Relaxed structures: P3121 BaZnO2(10-10) on P-4m2 InGaSb2(100) [zincblende (110)]

3 cells of BaZnO2(10-10) on 4 of InGaSb2(100), with [0001] along [001]; the film is strained by +1.1% and −4.7% in the plane and +2.1% along its normal. The learned potential PET-MAD placed the film on the substrate, for up to three pairs of terminations. DFT then relaxed up to 6 Å on each side of the interface, with the rest of the substrate held and the rest of the film rigid, and the same atoms of each slab alone.

The interface (36 Ba, 20 Ga, 20 In, 72 O, 40 Sb and 36 Zn atoms), relaxed in r2SCAN+rVV10:
224
Lattice="0 6.3882 0 -17.7786 0 0 0 0 56" pbc="T T F"
Sb -15.563 4.46 7.051
Sb -11.119 4.46 7.051
Sb -6.674 4.46 7.051
Sb -2.229 4.46 7.051
In -13.341 5.939 7.801
In -8.896 5.939 7.801
In -4.452 5.939 7.801
In -0.007 5.939 7.801
Ga -15.551 3.246 9.433
Ga -11.106 3.246 9.433
Ga -6.662 3.246 9.433
Ga -2.217 3.246 9.433
Sb -17.775 1.752 9.493
Sb -13.331 1.752 9.493
Sb -8.886 1.752 9.493
Sb -4.441 1.752 9.493
In -13.334 0 11.711
In -8.889 0 11.711
In -4.445 0 11.711
In 0 0 11.711
Sb -15.556 4.681 11.711
Sb -11.112 4.681 11.711
Sb -6.667 4.681 11.711
Sb -2.222 4.681 11.711
Sb -13.334 1.708 13.933
Sb -8.889 1.708 13.933
Sb -4.445 1.708 13.933
Sb 0 1.708 13.933
Ga -15.556 3.194 13.933
Ga -11.112 3.194 13.933
Ga -6.667 3.194 13.933
Ga -2.222 3.194 13.933
In -13.334 0 16.155
In -8.889 0 16.155
In -4.445 0 16.155
In 0 0 16.155
Sb -15.556 4.681 16.155
Sb -11.112 4.681 16.155
Sb -6.667 4.681 16.155
Sb -2.222 4.681 16.155
Sb -13.334 1.708 18.378
Sb -8.889 1.708 18.378
Sb -4.445 1.708 18.378
Sb 0 1.708 18.378
Ga -15.556 3.194 18.378
Ga -11.112 3.194 18.378
Ga -6.667 3.194 18.378
Ga -2.222 3.194 18.378
In -13.334 0 20.6
In -8.889 0 20.6
In -4.445 0 20.6
In 0 0 20.6
Sb -15.556 4.681 20.6
Sb -11.112 4.681 20.6
Sb -6.667 4.681 20.6
Sb -2.222 4.681 20.6
Sb -17.768 1.771 22.797
Sb -8.9 1.752 22.773
Ga -11.156 3.187 22.814
Ga -6.62 3.158 22.764
Ga -2.264 3.191 22.802
Sb -13.336 1.668 22.863
Sb -4.444 1.654 22.853
Ga -15.517 3.236 22.892
Sb -6.668 4.655 24.938
Sb -2.31 4.747 24.949
In -8.909 6.315 24.867
In -0.011 6.308 24.877
Sb -11.128 4.622 25.075
In -13.315 0.067 25.193
In -4.523 0.095 25.213
Sb -15.531 4.721 25.161
Sb -0.007 1.552 27.134
Ga -6.752 3.083 27.069
Ga -2.061 3.19 27.066
Ga -10.67 3.066 27.223
Sb -8.742 1.245 27.296
Sb -13.415 1.875 27.407
Ga -15.773 3.259 27.445
Sb -4.349 1.759 27.499
O -1.538 4.265 28.545
O -7.098 4.183 28.577
Zn -8.736 5.232 28.673
O -10.374 4.063 28.79
Zn -14.266 0.018 28.995
Zn -3.038 5.306 29.025
O -16.277 3.923 29.112
Zn -0.205 2.96 29.428
Zn -12.218 3.351 29.463
O -13.16 4.958 29.454
Zn -5.818 3.019 29.683
O -4.341 4.123 29.864
Ba -17.596 6.077 30.024
Ba -11.28 0.136 30.129
Ba -5.799 6.202 30.051
O -3.103 0.085 30.495
O -8.795 6.074 30.451
O -15.25 0.278 30.603
O -6.694 2.154 31.111
O -12.494 2.326 31.059
O -0.704 2.311 31.115
Ba -14.553 4.139 31.543
Zn -8.048 0.795 31.828
Zn -13.903 0.957 31.782
Zn -2.065 0.971 31.782
Ba -8.522 3.944 31.789
Ba -2.638 4.094 31.842
O -12.566 5.994 32.383
O -0.765 5.955 32.438
O -6.721 5.857 32.469
O -14.698 1.712 33.339
O -8.91 1.661 33.285
O -2.947 1.698 33.32
Ba -17.355 1.961 33.49
Ba -5.544 1.957 33.528
Ba -11.562 2.011 33.577
O -15.901 4.387 33.889
O -9.99 4.374 33.917
Zn -17.645 5.163 33.942
Zn -11.743 5.181 33.918
O -4.074 4.372 33.981
Zn -5.795 5.159 33.967
Zn -14.692 3.039 34.785
Zn -8.766 3.039 34.785
Zn -2.839 3.039 34.785
O -12.958 3.837 34.793
O -7.032 3.837 34.793
O -1.106 3.837 34.793
Ba -14.441 6.229 35.197
Ba -8.514 6.229 35.197
Ba -2.588 6.229 35.197
O -17.71 0.141 35.414
O -11.784 0.141 35.414
O -5.857 0.141 35.414
O -15.528 2.273 36.324
O -9.602 2.273 36.324
O -3.676 2.273 36.324
Zn -16.865 0.91 36.954
Zn -10.939 0.91 36.954
Zn -5.013 0.91 36.954
Ba -17.389 4.102 36.954
Ba -11.463 4.102 36.954
Ba -5.536 4.102 36.954
O -15.538 5.932 37.585
O -9.612 5.932 37.585
O -3.686 5.932 37.585
O -17.715 1.679 38.49
O -11.789 1.679 38.49
O -5.863 1.679 38.49
Ba -14.441 1.981 38.714
Ba -8.515 1.981 38.714
Ba -2.589 1.981 38.714
O -12.958 4.374 39.111
O -7.032 4.374 39.111
O -1.106 4.374 39.111
Zn -14.691 5.172 39.12
Zn -8.765 5.172 39.12
Zn -2.839 5.172 39.12
Zn -17.655 3.039 39.968
Zn -11.729 3.039 39.968
Zn -5.803 3.039 39.968
O -15.921 3.837 39.976
O -9.995 3.837 39.976
O -4.069 3.837 39.976
Ba -17.404 6.229 40.38
Ba -11.478 6.229 40.38
Ba -5.551 6.229 40.38
O -14.747 0.141 40.597
O -8.821 0.141 40.597
O -2.894 0.141 40.597
O -12.565 2.273 41.507
O -6.639 2.273 41.507
O -0.713 2.273 41.507
Zn -13.902 0.91 42.137
Zn -7.976 0.91 42.137
Zn -2.049 0.91 42.137
Ba -14.426 4.102 42.137
Ba -8.499 4.102 42.137
Ba -2.573 4.102 42.137
O -12.575 5.932 42.768
O -6.649 5.932 42.768
O -0.723 5.932 42.768
O -14.764 1.692 43.657
O -8.838 1.692 43.657
O -2.912 1.692 43.657
Ba -17.404 1.989 43.886
Ba -11.477 1.989 43.886
Ba -5.551 1.989 43.886
O -15.903 4.381 44.311
O -9.977 4.381 44.311
O -4.051 4.381 44.311
Zn -17.651 5.179 44.31
Zn -11.724 5.179 44.31
Zn -5.798 5.179 44.31
Zn -14.658 3.043 45.143
Zn -8.732 3.043 45.143
Zn -2.806 3.043 45.143
O -12.923 3.835 45.177
O -6.997 3.835 45.177
O -1.07 3.835 45.177
Ba -14.458 6.232 45.562
Ba -8.532 6.232 45.562
Ba -2.605 6.232 45.562
O -17.727 0.155 45.748
O -11.801 0.155 45.748
O -5.874 0.155 45.748
O -15.499 2.329 46.714
O -9.573 2.329 46.714
O -3.647 2.329 46.714
Zn -16.931 0.923 47.33
Zn -11.004 0.923 47.33
Zn -5.078 0.923 47.33
Ba -17.289 4.126 47.327
Ba -11.363 4.126 47.327
Ba -5.437 4.126 47.327
O -15.547 6.027 47.965
O -9.62 6.027 47.965
O -3.694 6.027 47.965
O -12.115 1.937 48.48
O -6.189 1.937 48.48
O -0.263 1.937 48.48
Ba -14.437 1.635 48.945
Ba -8.511 1.635 48.945
Ba -2.584 1.635 48.945

The strained slab of P3121 BaZnO2(10-10) alone (36 Ba, 72 O and 36 Zn atoms), relaxed in r2SCAN+rVV10:
144
Lattice="0 6.3882 0 -17.7786 0 0 0 0 33.6" pbc="T T F"
O -6.928 4.643 6.715
O -0.947 4.658 6.695
O -12.685 5.056 6.861
Zn -2.722 4.84 7.028
Zn -8.723 4.651 7.051
Zn -14.504 5.154 7.096
O -10.003 3.427 7.649
O -15.926 4.04 7.65
Zn -5.967 3.367 7.681
Zn -17.701 3.466 7.72
O -4.169 3.881 7.717
Ba -17.401 0.181 7.811
Ba -11.252 0.59 7.806
Zn -11.844 3.725 7.841
Ba -5.475 0.072 7.865
O -14.95 0.192 8.348
O -2.972 6.378 8.286
O -8.98 6.192 8.354
O -6.652 2.21 8.995
O -0.675 2.332 9.027
O -12.576 2.487 9.096
Zn -8.004 0.843 9.63
Zn -2.054 0.938 9.64
Zn -13.872 1.02 9.646
Ba -8.494 4.055 9.881
Ba -2.562 4.125 9.855
Ba -14.473 4.213 9.864
O -6.559 5.939 10.285
O -0.635 5.988 10.285
O -12.461 6.061 10.272
O -8.794 1.659 11.222
O -2.886 1.682 11.224
O -14.73 1.698 11.255
Ba -5.558 1.962 11.442
Ba -17.386 1.968 11.457
Ba -11.491 1.992 11.501
Zn -11.735 5.205 11.837
O -4.073 4.373 11.942
Zn -17.666 5.191 11.864
Zn -5.8 5.181 11.872
O -15.939 4.383 11.967
O -10.008 4.374 11.951
Zn -14.689 3.042 12.729
Zn -8.763 3.042 12.729
Zn -2.837 3.042 12.729
O -12.955 3.839 12.738
O -7.029 3.839 12.738
O -1.103 3.839 12.738
Ba -14.438 6.232 13.142
Ba -8.512 6.232 13.142
Ba -2.585 6.232 13.142
O -17.707 0.143 13.359
O -11.781 0.143 13.359
O -5.855 0.143 13.359
O -15.525 2.276 14.268
O -9.599 2.276 14.268
O -3.673 2.276 14.268
Zn -16.862 0.913 14.899
Zn -10.936 0.913 14.899
Zn -5.01 0.913 14.899
Ba -17.386 4.104 14.899
Ba -11.46 4.104 14.899
Ba -5.534 4.104 14.899
O -15.535 5.934 15.53
O -9.609 5.934 15.53
O -3.683 5.934 15.53
O -17.712 1.681 16.435
O -11.786 1.681 16.435
O -5.86 1.681 16.435
Ba -14.439 1.984 16.658
Ba -8.512 1.984 16.658
Ba -2.586 1.984 16.658
O -12.955 4.377 17.056
O -7.029 4.377 17.056
O -1.103 4.377 17.056
Zn -14.689 5.174 17.065
Zn -8.762 5.174 17.065
Zn -2.836 5.174 17.065
Zn -17.652 3.042 17.912
Zn -11.726 3.042 17.912
Zn -5.8 3.042 17.912
O -15.918 3.839 17.921
O -9.992 3.839 17.921
O -4.066 3.839 17.921
Ba -17.401 6.232 18.325
Ba -11.475 6.232 18.325
Ba -5.548 6.232 18.325
O -14.744 0.143 18.542
O -8.818 0.143 18.542
O -2.892 0.143 18.542
O -12.562 2.276 19.451
O -6.636 2.276 19.451
O -0.71 2.276 19.451
Zn -13.899 0.913 20.082
Zn -7.973 0.913 20.082
Zn -2.047 0.913 20.082
Ba -14.423 4.104 20.082
Ba -8.497 4.104 20.082
Ba -2.571 4.104 20.082
O -12.572 5.934 20.713
O -6.646 5.934 20.713
O -0.72 5.934 20.713
O -14.761 1.694 21.602
O -8.835 1.694 21.602
O -2.909 1.694 21.602
Ba -17.401 1.992 21.831
Ba -11.475 1.992 21.831
Ba -5.548 1.992 21.831
O -15.9 4.384 22.256
O -9.974 4.384 22.256
O -4.048 4.384 22.256
Zn -17.648 5.182 22.255
Zn -11.722 5.182 22.255
Zn -5.795 5.182 22.255
Zn -14.656 3.046 23.088
Zn -8.729 3.046 23.088
Zn -2.803 3.046 23.088
O -12.92 3.837 23.122
O -6.994 3.837 23.122
O -1.067 3.837 23.122
Ba -14.455 6.235 23.506
Ba -8.529 6.235 23.506
Ba -2.603 6.235 23.506
O -17.724 0.157 23.692
O -11.798 0.157 23.692
O -5.872 0.157 23.692
O -15.496 2.331 24.659
O -9.57 2.331 24.659
O -3.644 2.331 24.659
Zn -16.928 0.926 25.275
Zn -11.002 0.926 25.275
Zn -5.075 0.926 25.275
Ba -17.287 4.128 25.272
Ba -11.36 4.128 25.272
Ba -5.434 4.128 25.272
O -15.544 6.03 25.909
O -9.618 6.03 25.909
O -3.691 6.03 25.909
O -12.113 1.94 26.424
O -6.186 1.94 26.424
O -0.26 1.94 26.424
Ba -14.434 1.637 26.89
Ba -8.508 1.637 26.89
Ba -2.582 1.637 26.89

The interface (36 Ba, 20 Ga, 20 In, 72 O, 40 Sb and 36 Zn atoms), relaxed in r2SCAN+rVV10:
224
Lattice="0 6.3882 0 -17.7786 0 0 0 0 56" pbc="T T F"
Sb -15.563 4.46 7.165
Sb -11.119 4.46 7.165
Sb -6.674 4.46 7.165
Sb -2.229 4.46 7.165
In -13.341 5.939 7.916
In -8.896 5.939 7.916
In -4.452 5.939 7.916
In -0.007 5.939 7.916
Ga -15.551 3.246 9.548
Ga -11.106 3.246 9.548
Ga -6.662 3.246 9.548
Ga -2.217 3.246 9.548
Sb -17.775 1.752 9.607
Sb -13.331 1.752 9.607
Sb -8.886 1.752 9.607
Sb -4.441 1.752 9.607
In -13.334 0 11.825
In -8.889 0 11.825
In -4.445 0 11.825
In 0 0 11.825
Sb -15.556 4.681 11.825
Sb -11.112 4.681 11.825
Sb -6.667 4.681 11.825
Sb -2.222 4.681 11.825
Sb -13.334 1.708 14.047
Sb -8.889 1.708 14.047
Sb -4.445 1.708 14.047
Sb 0 1.708 14.047
Ga -15.556 3.194 14.047
Ga -11.112 3.194 14.047
Ga -6.667 3.194 14.047
Ga -2.222 3.194 14.047
In -13.334 0 16.27
In -8.889 0 16.27
In -4.445 0 16.27
In 0 0 16.27
Sb -15.556 4.681 16.27
Sb -11.112 4.681 16.27
Sb -6.667 4.681 16.27
Sb -2.222 4.681 16.27
Sb -13.334 1.708 18.492
Sb -8.889 1.708 18.492
Sb -4.445 1.708 18.492
Sb 0 1.708 18.492
Ga -15.556 3.194 18.492
Ga -11.112 3.194 18.492
Ga -6.667 3.194 18.492
Ga -2.222 3.194 18.492
In -13.334 0 20.714
In -8.889 0 20.714
In -4.445 0 20.714
In 0 0 20.714
Sb -15.556 4.681 20.714
Sb -11.112 4.681 20.714
Sb -6.667 4.681 20.714
Sb -2.222 4.681 20.714
Ga -11.153 3.098 22.804
Sb -13.413 1.734 22.883
Sb -8.878 1.736 22.886
Ga -15.638 3.217 22.93
Sb -4.419 1.69 22.99
Sb -0.026 1.671 23.025
Ga -6.62 3.194 22.958
Ga -2.215 3.249 23.015
Sb -11.234 4.689 24.897
In -8.902 6.195 24.887
In -13.401 0.034 25.074
Sb -6.668 4.644 25.221
Sb -15.54 4.657 25.172
In -4.492 0.046 25.29
Sb -2.202 4.769 25.275
In -17.72 0.07 25.386
Ga -11.343 2.676 26.513
Sb -9.136 1.504 27.102
Ga -15.177 2.974 27.223
Sb -4.729 1.891 27.422
Ga -2.222 3.144 27.423
Ga -7.151 3.169 27.438
Sb -13.189 1.246 27.581
Sb -17.649 1.779 27.643
O -14.866 3.649 28.936
O -7.875 3.766 29.046
O -2.45 3.745 29.146
Zn -9.321 2.3 29.602
Ba -10.011 5.436 29.565
Ba -4.405 5.376 29.633
Ba -16.498 5.411 29.662
Zn -15.868 2.167 29.806
Zn -3.674 2.181 29.768
O -2.78 0.724 30.583
O -14.819 0.763 30.567
O -8.601 0.861 30.617
O -10.52 3.121 30.869
O -4.595 3.071 31.196
Ba -13.206 3.229 31.172
O -16.631 3.077 31.275
Ba -1.371 3.239 31.51
Ba -7.162 3.208 31.56
O -11.709 5.687 31.586
Zn -13.485 0.019 31.771
Zn -7.505 0.024 31.915
Zn -1.597 0.055 31.895
O -17.616 5.737 31.948
O -5.746 5.696 31.853
Zn -10.523 4.349 32.522
Zn -16.357 4.391 32.734
Zn -4.502 4.368 32.701
O -14.544 4.978 32.681
O -8.733 5.028 32.665
O -2.754 5.07 32.791
Ba -10.272 1.164 32.956
Ba -4.266 1.145 33.084
Ba -16.076 1.197 33.1
O -13.393 1.424 33.229
O -7.637 1.366 33.407
O -1.687 1.427 33.369
O -11.306 3.552 34.089
O -5.406 3.545 34.17
O -17.207 3.557 34.233
Zn -12.609 2.19 34.84
Zn -6.683 2.19 34.84
Zn -0.757 2.19 34.84
Ba -13.133 5.381 34.84
Ba -7.207 5.381 34.84
Ba -1.281 5.381 34.84
O -17.209 0.823 35.472
O -11.283 0.823 35.472
O -5.356 0.823 35.472
O -13.46 2.958 36.377
O -7.534 2.958 36.377
O -1.607 2.958 36.377
Ba -16.112 3.26 36.6
Ba -10.186 3.26 36.6
Ba -4.26 3.26 36.6
Zn -16.362 0.063 37.007
Zn -10.436 0.063 37.007
Zn -4.51 0.063 37.007
O -14.629 5.654 36.998
O -8.703 5.654 36.998
O -2.776 5.654 36.998
Zn -13.399 4.318 37.854
Zn -7.473 4.318 37.854
Zn -1.547 4.318 37.854
O -17.592 5.116 37.862
O -11.666 5.116 37.862
O -5.74 5.116 37.862
Ba -13.148 1.121 38.267
Ba -7.222 1.121 38.267
Ba -1.296 1.121 38.267
O -16.417 1.42 38.483
O -10.491 1.42 38.483
O -4.565 1.42 38.483
O -14.236 3.552 39.393
O -8.309 3.552 39.393
O -2.383 3.552 39.393
Zn -15.572 2.19 40.023
Zn -9.646 2.19 40.023
Zn -3.72 2.19 40.023
Ba -16.096 5.381 40.023
Ba -10.17 5.381 40.023
Ba -4.244 5.381 40.023
O -14.246 0.823 40.655
O -8.319 0.823 40.655
O -2.393 0.823 40.655
O -16.423 2.958 41.56
O -10.497 2.958 41.56
O -4.57 2.958 41.56
Ba -13.149 3.26 41.783
Ba -7.223 3.26 41.783
Ba -1.297 3.26 41.783
Zn -13.399 0.063 42.19
Zn -7.473 0.063 42.19
Zn -1.547 0.063 42.19
O -17.592 5.654 42.181
O -11.666 5.654 42.181
O -5.74 5.654 42.181
Zn -16.363 4.318 43.037
Zn -10.436 4.318 43.037
Zn -4.51 4.318 43.037
O -14.629 5.116 43.045
O -8.703 5.116 43.045
O -2.776 5.116 43.045
Ba -16.111 1.121 43.45
Ba -10.185 1.121 43.45
Ba -4.259 1.121 43.45
O -13.454 1.42 43.667
O -7.528 1.42 43.667
O -1.602 1.42 43.667
O -17.292 3.546 44.533
O -11.365 3.546 44.533
O -5.439 3.546 44.533
Ba -13.079 5.457 45.105
Ba -7.153 5.457 45.105
Ba -1.227 5.457 45.105
Zn -12.553 2.126 45.237
Zn -6.626 2.126 45.237
Zn -0.7 2.126 45.237
O -17.119 0.747 45.789
O -11.193 0.747 45.789
O -5.267 0.747 45.789
O -13.467 2.632 46.878
O -7.541 2.632 46.878
O -1.614 2.632 46.878
Ba -16.112 3.202 46.998
Ba -10.186 3.202 46.998
Ba -4.26 3.202 46.998
O -14.57 5.509 47.341
O -8.644 5.509 47.341
O -2.718 5.509 47.341
Zn -16.263 0.046 47.501
Zn -10.337 0.046 47.501
Zn -4.411 0.046 47.501
Zn -13.222 4.238 47.804
Zn -7.296 4.238 47.804
Zn -1.369 4.238 47.804
O -17.601 5.113 48.174
O -11.675 5.113 48.174
O -5.749 5.113 48.174
O -16.487 1.501 48.711
O -10.561 1.501 48.711
O -4.635 1.501 48.711
Ba -12.989 0.905 48.838
Ba -7.062 0.905 48.838
Ba -1.136 0.905 48.838

The strained slab of P3121 BaZnO2(10-10) alone (36 Ba, 72 O and 36 Zn atoms), relaxed in r2SCAN+rVV10:
144
Lattice="0 6.3882 0 -17.7786 0 0 0 0 33.6" pbc="T T F"
O -14.399 3.721 6.976
O -8.473 3.721 6.976
O -2.547 3.721 6.976
Ba -16.186 5.291 7.328
Ba -10.26 5.291 7.328
Ba -4.333 5.291 7.328
Zn -15.277 2.257 7.64
Zn -9.351 2.257 7.64
Zn -3.425 2.257 7.64
O -14.633 0.625 8.233
O -8.707 0.625 8.233
O -2.781 0.625 8.233
O -16.526 2.972 8.941
O -10.6 2.972 8.94
O -4.674 2.972 8.94
Ba -13.107 3.308 9.261
Ba -7.18 3.308 9.261
Ba -1.254 3.308 9.261
Zn -13.445 0.044 9.625
Zn -7.519 0.044 9.625
Zn -1.593 0.044 9.625
O -17.619 5.657 9.551
O -11.692 5.657 9.551
O -5.766 5.657 9.551
Zn -16.362 4.322 10.427
Zn -10.435 4.322 10.427
Zn -4.509 4.322 10.427
O -14.623 5.069 10.531
O -8.697 5.069 10.531
O -2.771 5.069 10.531
Ba -16.147 1.105 10.831
Ba -10.221 1.105 10.831
Ba -4.295 1.105 10.831
O -13.494 1.408 11.089
O -7.568 1.408 11.089
O -1.642 1.408 11.089
O -17.242 3.551 11.947
O -11.316 3.551 11.947
O -5.39 3.551 11.947
Zn -12.618 2.19 12.619
Zn -6.691 2.19 12.619
Zn -0.765 2.19 12.619
Ba -13.142 5.381 12.619
Ba -7.215 5.381 12.619
Ba -1.289 5.381 12.619
O -17.217 0.823 13.25
O -11.291 0.823 13.25
O -5.365 0.823 13.25
O -13.468 2.958 14.155
O -7.542 2.958 14.155
O -1.616 2.958 14.155
Ba -16.12 3.26 14.379
Ba -10.194 3.26 14.379
Ba -4.268 3.26 14.379
Zn -16.37 0.063 14.785
Zn -10.444 0.063 14.785
Zn -4.518 0.063 14.785
O -14.637 5.654 14.776
O -8.711 5.654 14.776
O -2.785 5.654 14.776
Zn -13.408 4.318 15.633
Zn -7.481 4.318 15.633
Zn -1.555 4.318 15.633
O -17.6 5.116 15.641
O -11.674 5.116 15.641
O -5.748 5.116 15.641
Ba -13.156 1.121 16.045
Ba -7.23 1.121 16.045
Ba -1.304 1.121 16.045
O -16.426 1.42 16.262
O -10.499 1.42 16.262
O -4.573 1.42 16.262
O -14.244 3.552 17.172
O -8.318 3.552 17.172
O -2.392 3.552 17.172
Zn -15.581 2.19 17.802
Zn -9.655 2.19 17.802
Zn -3.728 2.19 17.802
Ba -16.105 5.381 17.802
Ba -10.178 5.381 17.802
Ba -4.252 5.381 17.802
O -14.254 0.823 18.433
O -8.328 0.823 18.433
O -2.402 0.823 18.433
O -16.431 2.958 19.338
O -10.505 2.958 19.338
O -4.579 2.958 19.338
Ba -13.157 3.26 19.562
Ba -7.231 3.26 19.562
Ba -1.305 3.26 19.562
Zn -13.407 0.063 19.968
Zn -7.481 0.063 19.968
Zn -1.555 0.063 19.968
O -17.6 5.654 19.959
O -11.674 5.654 19.959
O -5.748 5.654 19.959
Zn -16.371 4.318 20.816
Zn -10.445 4.318 20.816
Zn -4.518 4.318 20.816
O -14.637 5.116 20.824
O -8.711 5.116 20.824
O -2.785 5.116 20.824
Ba -16.119 1.121 21.228
Ba -10.193 1.121 21.228
Ba -4.267 1.121 21.228
O -13.463 1.42 21.445
O -7.536 1.42 21.445
O -1.61 1.42 21.445
O -17.3 3.546 22.312
O -11.374 3.546 22.312
O -5.447 3.546 22.312
Ba -13.088 5.457 22.883
Ba -7.161 5.457 22.883
Ba -1.235 5.457 22.883
Zn -12.561 2.126 23.015
Zn -6.635 2.126 23.015
Zn -0.709 2.126 23.015
O -17.128 0.747 23.567
O -11.201 0.747 23.567
O -5.275 0.747 23.567
O -13.475 2.632 24.657
O -7.549 2.632 24.657
O -1.623 2.632 24.657
Ba -16.121 3.202 24.777
Ba -10.194 3.202 24.777
Ba -4.268 3.202 24.777
O -14.579 5.509 25.12
O -8.652 5.509 25.12
O -2.726 5.509 25.12
Zn -16.271 0.046 25.28
Zn -10.345 0.046 25.28
Zn -4.419 0.046 25.28
Zn -13.23 4.238 25.582
Zn -7.304 4.238 25.582
Zn -1.378 4.238 25.582
O -17.609 5.113 25.952
O -11.683 5.113 25.952
O -5.757 5.113 25.952
O -16.495 1.501 26.489
O -10.569 1.501 26.489
O -4.643 1.501 26.489
Ba -12.997 0.905 26.617
Ba -7.071 0.905 26.617
Ba -1.144 0.905 26.617
